Relaxed crystal structures

Ag5Zn4Al (P4/mmm), relaxed in r2SCAN:
{"group": "P4/mmm", "cell": {"a": 3.145, "c": 15.791}, "sites": [["Ag", "1a", 0, 0, 0], ["Ag", "2g", 0, 0, 0.199], ["Ag", "2g", 0, 0, 0.3984], ["Zn", "2h", 0.5, 0.5, 0.0993], ["Zn", "2h", 0.5, 0.5, 0.2968], ["Al", "1d", 0.5, 0.5, 0.5]]}

Ag5Zn4Al (P4/mmm), relaxed in revTPSS:
{"group": "P4/mmm", "cell": {"a": 3.119, "c": 15.658}, "sites": [["Ag", "1a", 0, 0, 0], ["Ag", "2g", 0, 0, 0.1982], ["Ag", "2g", 0, 0, 0.3972], ["Zn", "2h", 0.5, 0.5, 0.0989], ["Zn", "2h", 0.5, 0.5, 0.2959], ["Al", "1d", 0.5, 0.5, 0.5]]}

CaZn10Al2 (Fmmm), relaxed in r2SCAN:
{"group": "Fmmm", "cell": {"a": 5.3, "b": 12.423, "c": 12.459}, "sites": [["Ca", "4a", 0, 0, 0], ["Zn", "8e", 0.25, 0.25, 0], ["Zn", "16m", 0, 0.1128, 0.3905], ["Zn", "16m", 0, 0.1777, 0.1766], ["Al", "8d", 0.25, 0, 0.25]]}

Pd4Zn3Al (I4/mmm), relaxed in r2SCAN:
{"group": "I4/mmm", "cell": {"a": 4.246, "c": 12.423}, "sites": [["Pd", "8g", 0, 0.5, 0.1231], ["Zn", "2a", 0, 0, 0], ["Zn", "4e", 0, 0, 0.249], ["Al", "2b", 0, 0, 0.5]]}

AgZnAl (P3m1), relaxed in r2SCAN:
{"group": "P3m1", "cell": {"a": 2.892, "c": 6.554}, "sites": [["Ag", "1a", 0, 0, 0], ["Zn", "1b", "1/3", "2/3", 0.3362], ["Al", "1c", "2/3", "1/3", 0.6623]]}

AgZnAl (P21/m), relaxed in r2SCAN:
{"group": "P2_1/m", "cell": {"a": 4.732, "b": 4.841, "c": 4.73, "beta": 119.76}, "sites": [["Ag", "2e", 0.1752, 0.25, -0.0098], ["Zn", "2e", 0.5027, 0.25, 0.654], ["Al", "2e", 0.8352, 0.25, 0.3266]]}
